Relaxed surfaces of Sc2SiTe (R-3m)

Miller indices refer to the conventional cell with roughly a = 4.0 Å, c = 20.1 Å. A slab's termination, or an adsorbate's site, needn't be the most stable one. Unless it was free, the lattice is the bulk crystal's, which may come from another functional.

A (0001) slab (8 Sc, 4 Si and 4 Te atoms), relaxed in r2SCAN+rVV10:
16
Lattice="3.9799 0 0 0 6.8933 0 0 0 28.2654" pbc="T T F"
Te 0 0.174 7.477
Sc 1.99 5.959 9.254
Sc 0 2.138 9.492
Si 0 4.599 10.65
Si 1.99 1.155 10.912
Sc 1.99 3.52 12.178
Sc 0 6.83 12.286
Te 0 2.315 14.102
Te 1.99 5.727 14.163
Sc 1.99 1.213 15.98
Sc 0 4.522 16.087
Si 0 6.888 17.353
Si 1.99 3.443 17.616
Sc 1.99 5.905 18.774
Sc 0 2.083 19.011
Te 1.99 0.975 20.788

A (1 2 -3 14) slab (22 Sc, 11 Si and 11 Te atoms), relaxed in r2SCAN+rVV10 with the first 17 atoms held:
44
Lattice="9.0342 0 0 0 10.5297 0 0 0 25.8323" pbc="T T F"
Sc 4.554 9.778 11.006
Sc 0.365 4.513 11.305
Te 6.538 3.761 11.637
Si 2.021 9.025 11.637
Sc 3.677 3.008 11.969
Sc 8.523 8.273 12.268
Si 1.145 2.256 12.6
Te 5.662 7.521 12.6
Sc 2.8 6.769 12.933
Sc 7.646 1.504 13.232
Te 4.785 0.752 13.564
Si 0.268 6.017 13.564
Sc 1.924 0 13.896
Sc 6.77 5.265 14.195
Te 3.908 4.513 14.528
Si 8.426 9.778 14.528
Sc 1.047 3.761 14.86
Te 0.924 9.647 7.573
Sc 3.655 10.279 7.777
Sc 7.201 8.941 8.471
Te 9.031 2.978 8.563
Si 4.698 8.117 8.633
Sc 2.687 3.639 8.739
Sc 6.372 2.126 9.35
Sc 2.09 7.616 9.442
Te 8.293 6.681 9.628
Si 3.815 1.519 9.654
Sc 5.424 6.095 10.191
Sc 1.238 0.751 10.289
Si 2.906 5.314 10.645
Te 7.443 10.51 10.764
Sc 5.909 8.941 15.03
Si 7.512 3.009 15.522
Te 3.08 8.322 15.565
Sc 0.257 7.465 15.746
Sc 4.842 2.346 15.963
Si 6.717 6.917 16.462
Sc 8.553 0.837 16.577
Te 2.18 1.509 16.562
Sc 4.232 5.987 16.91
Te 1.404 5.422 17.55
Sc 7.722 4.784 17.571
Si 6.764 2.22 17.832
Si 5.226 3.872 18.173

A (11-29) slab (28 Sc, 14 Si and 14 Te atoms), relaxed in r2SCAN+rVV10:
56
Lattice="9.0342 0 0 1.7533 13.6747 0 0 0 25.2882" pbc="T T F"
Te 5.228 11.81 7.831
Si 10.11 12.532 7.835
Te 4.351 5.055 7.965
Sc 7.059 5.704 8.294
Sc 7.675 12.932 8.257
Si 9.091 10.536 8.704
Si 8.169 3.456 8.79
Sc 1.671 4.154 8.829
Sc 2.798 11.026 8.906
Sc 6.503 9.719 9.503
Te 2.758 1.765 9.563
Sc 5.547 2.863 9.599
Te 3.686 8.541 9.584
Sc 8.837 0.973 9.773
Sc 9.775 8.283 10.109
Si 7.31 7.24 10.371
Si 6.31 0.463 10.498
Sc 4.766 6.24 10.896
Sc 5.59 13.117 10.955
Te 1.845 5.614 11.194
Sc 8.894 11.647 11.235
Sc 8.016 4.749 11.346
Te 2.769 12.409 11.324
Si 6.416 10.768 11.926
Si 5.505 3.946 11.994
Sc 3.905 9.854 12.323
Sc 2.979 3.056 12.395
Te 9.157 2.219 12.516
Te 10.056 9.217 12.772
Sc 7.2 8.38 12.893
Sc 6.274 1.582 12.965
Si 4.674 7.49 13.294
Si 3.763 0.668 13.362
Sc 2.162 6.687 13.942
Te 9.163 12.702 13.964
Te 8.334 5.822 14.094
Sc 3.038 13.464 14.053
Sc 6.342 11.993 14.334
Sc 5.413 5.196 14.392
Si 3.868 10.974 14.79
Si 2.868 4.196 14.917
Sc 0.404 3.153 15.179
Sc 1.342 10.463 15.515
Te 6.493 2.895 15.704
Sc 4.632 8.573 15.689
Te 7.421 9.671 15.725
Sc 3.676 1.717 15.785
Sc 7.381 0.41 16.383
Sc 8.508 7.282 16.459
Si 2.01 7.98 16.498
Si 1.087 0.9 16.584
Sc 3.12 5.732 16.994
Sc 4.257 12.178 17.031
Te 5.827 6.381 17.323
Si 1.822 12.579 17.453
Te 6.704 13.301 17.457
